Relaxed point defects in BaCa11Si4Se10 (P21/m)

Each is one defect in a periodic cell, named by the atoms that it adds and removes. Nearby atoms may have rearranged, and its site needn't be the most stable one. Unless it was free, the lattice is the bulk crystal's, which may come from another functional.

One Se vacancy (Ba8Ca88Se79Si32, net moment 0.8 μB), relaxed in r2SCAN:
207
Lattice="0 11.9974 0 -11.952 -17.9961 0.0028 -0.8113 0 38.355" pbc="T T T"
Ba -10.247 -13.336 1.096
Ba -10.298 -7.338 1.133
Ba -4.432 4.659 1.098
Ba -4.243 -1.34 1.171
Si -9.117 -10.382 1.917
Si -9.117 -4.292 1.918
Si -3.069 -4.472 1.974
Si -3.068 1.791 1.974
Si -7.106 -9.151 2.104
Si -7.113 -5.535 2.103
Si -7.032 -3.152 2.061
Si -7.039 0.463 2.06
Si -1.1 0.471 2.112
Si -1.1 8.846 2.112
Si -0.941 2.851 2.187
Si -0.941 6.466 2.187
Si -7.924 -10.391 3.984
Si -7.923 -4.292 3.985
Si -1.907 1.649 4.036
Si -1.907 7.667 4.036
Ca -10.93 -10.215 4.317
Ca -10.93 -4.464 4.317
Ca -4.962 -4.354 4.319
Ca -4.962 1.672 4.319
Ca -7.498 -1.343 4.439
Ca -1.884 4.658 4.416
Se -10.633 -7.34 4.52
Ca -7.687 -7.342 4.462
Se -4.608 -1.34 4.519
Ca -1.679 -1.34 4.495
Se -4.738 4.658 4.513
Se -10.805 -10.368 7.298
Ca -7.819 -10.34 7.328
Se -10.805 -4.311 7.298
Ca -7.819 -4.34 7.328
Se -4.834 -4.339 7.327
Se -7.785 -1.341 7.338
Se -4.834 1.658 7.327
Ca -1.848 1.66 7.331
Se -1.768 4.658 7.336
Ca -1.848 7.656 7.331
Ca -10.755 -13.338 7.379
Ca -10.743 -7.339 7.381
Se -7.767 -7.34 7.384
Ca -4.759 -1.34 7.374
Se -1.769 -1.341 7.4
Ca -4.785 4.658 7.371
Se -10.77 -13.338 10.303
Ca -10.786 -10.338 10.296
Se -7.802 -10.342 10.281
Se -10.767 -7.339 10.323
Ca -7.779 -7.339 10.324
Ca -10.786 -4.34 10.296
Se -7.802 -4.337 10.281
Ca -4.811 -4.34 10.297
Ca -7.78 -1.341 10.314
Se -4.798 -1.34 10.322
Ca -1.806 -1.34 10.33
Ca -4.811 1.659 10.297
Se -1.82 1.663 10.282
Se -4.79 4.658 10.321
Ca -1.809 4.658 10.312
Se -1.82 7.654 10.282
Ca -10.775 -13.337 13.271
Se -10.779 -10.339 13.255
Ca -7.791 -10.339 13.262
Ca -10.774 -7.339 13.276
Se -7.786 -7.339 13.268
Se -10.779 -4.338 13.255
Ca -7.791 -4.339 13.262
Se -4.804 -4.339 13.258
Se -7.789 -1.34 13.262
Ca -4.8 -1.34 13.274
Se -1.811 -1.34 13.27
Se -4.804 1.659 13.258
Ca -1.816 1.66 13.262
Ca -4.797 4.659 13.274
Se -1.808 4.659 13.262
Ca -1.816 7.657 13.263
Se -10.775 -13.337 16.224
Ca -10.776 -10.338 16.226
Se -7.789 -10.338 16.219
Se -10.775 -7.338 16.227
Ca -7.786 -7.338 16.231
Ca -10.776 -4.339 16.226
Se -7.789 -4.339 16.219
Ca -4.801 -4.339 16.226
Ca -7.788 -1.34 16.229
Se -4.8 -1.34 16.226
Ca -1.811 -1.34 16.231
Ca -4.801 1.66 16.226
Se -1.812 1.66 16.218
Se -4.798 4.659 16.226
Ca -1.811 4.659 16.228
Se -1.812 7.658 16.218
Ca -10.774 -13.337 19.19
Se -10.775 -10.338 19.182
Ca -7.787 -10.338 19.186
Ca -10.774 -7.338 19.191
Se -7.786 -7.338 19.185
Se -10.775 -4.339 19.182
Ca -7.787 -4.339 19.186
Se -4.799 -4.339 19.181
Se -7.786 -1.34 19.184
Ca -4.799 -1.339 19.19
Se -1.81 -1.339 19.185
Se -4.799 1.66 19.181
Ca -1.811 1.66 19.185
Ca -4.798 4.659 19.19
Se -1.81 4.659 19.183
Ca -1.811 7.658 19.185
Se -10.772 -13.337 22.147
Ca -10.774 -10.337 22.146
Se -7.786 -10.337 22.141
Se -10.772 -7.338 22.147
Ca -10.774 -4.339 22.146
Se -7.786 -4.339 22.141
Ca -4.798 -4.339 22.146
Se -4.797 -1.339 22.147
Ca -4.798 1.66 22.146
Se -1.81 1.66 22.14
Se -4.796 4.659 22.147
Ca -1.808 4.659 22.15
Se -1.81 7.659 22.14
Ca -7.784 -7.338 22.151
Ca -7.785 -1.339 22.151
Ca -1.809 -1.339 22.15
Ca -10.769 -13.337 25.113
Se -10.775 -10.337 25.1
Ca -7.787 -10.337 25.105
Ca -10.769 -7.338 25.113
Se -7.781 -7.338 25.109
Se -10.775 -4.339 25.1
Ca -7.787 -4.339 25.105
Se -4.799 -4.339 25.1
Se -7.781 -1.339 25.109
Ca -4.793 -1.339 25.113
Se -1.805 -1.339 25.109
Se -4.799 1.66 25.1
Ca -1.811 1.66 25.105
Ca -4.793 4.659 25.113
Se -1.805 4.659 25.108
Ca -1.811 7.659 25.105
Se -7.792 -10.337 28.049
Se -7.792 -4.339 28.049
Se -1.816 1.66 28.05
Se -1.817 7.659 28.05
Se -10.761 -13.337 28.083
Ca -10.78 -10.337 28.058
Se -10.762 -7.338 28.083
Ca -7.773 -7.338 28.082
Ca -10.78 -4.339 28.058
Ca -4.804 -4.339 28.058
Ca -7.773 -1.339 28.082
Se -4.785 -1.339 28.082
Ca -1.797 -1.339 28.082
Ca -4.804 1.66 28.058
Se -4.785 4.659 28.083
Ca -1.797 4.659 28.081
Ca -10.737 -13.337 31.035
Se -10.803 -10.337 30.999
Ca -7.813 -10.338 31.019
Ca -10.737 -7.338 31.036
Se -7.751 -7.338 31.049
Se -10.803 -4.339 30.999
Ca -7.813 -4.338 31.019
Se -4.826 -4.338 31.002
Se -7.749 -1.339 31.049
Ca -4.759 -1.34 31.035
Se -4.826 1.658 31.002
Ca -1.838 1.66 31.023
Ca -4.761 4.659 31.037
Se -1.775 4.659 31.049
Ca -1.838 7.659 31.023
Se -1.774 -1.339 31.051
Ca -10.894 -10.334 33.923
Se -7.919 -10.34 33.872
Ca -10.894 -4.342 33.923
Se -7.919 -4.336 33.872
Ca -4.915 -4.333 33.931
Ca -4.915 1.651 33.931
Se -1.944 1.662 33.879
Se -1.944 7.657 33.879
Ca -7.618 -7.338 34.057
Ca -7.607 -1.34 34.058
Ca -1.642 -1.339 34.064
Ca -1.641 4.66 34.058
Si -10.642 -13.337 34.421
Si -10.645 -7.338 34.432
Si -4.667 4.658 34.422
Si -4.662 -1.341 34.451
Si -11.471 -14.535 36.315
Si -11.472 -12.14 36.315
Si -11.477 -8.536 36.326
Si -11.479 -6.141 36.326
Si -5.51 -6.143 36.308
Si -5.491 -2.539 36.348
Si -5.496 -0.146 36.348
Si -5.505 3.458 36.309
Si -9.432 -7.338 36.476
Si -9.427 -1.339 36.46
Si -3.444 -1.338 36.491
Si -3.466 4.661 36.473
Ba -8.24 -10.343 37.214
Ba -8.24 -4.333 37.215
Ba -2.25 1.676 37.242
Ba -2.25 7.645 37.242
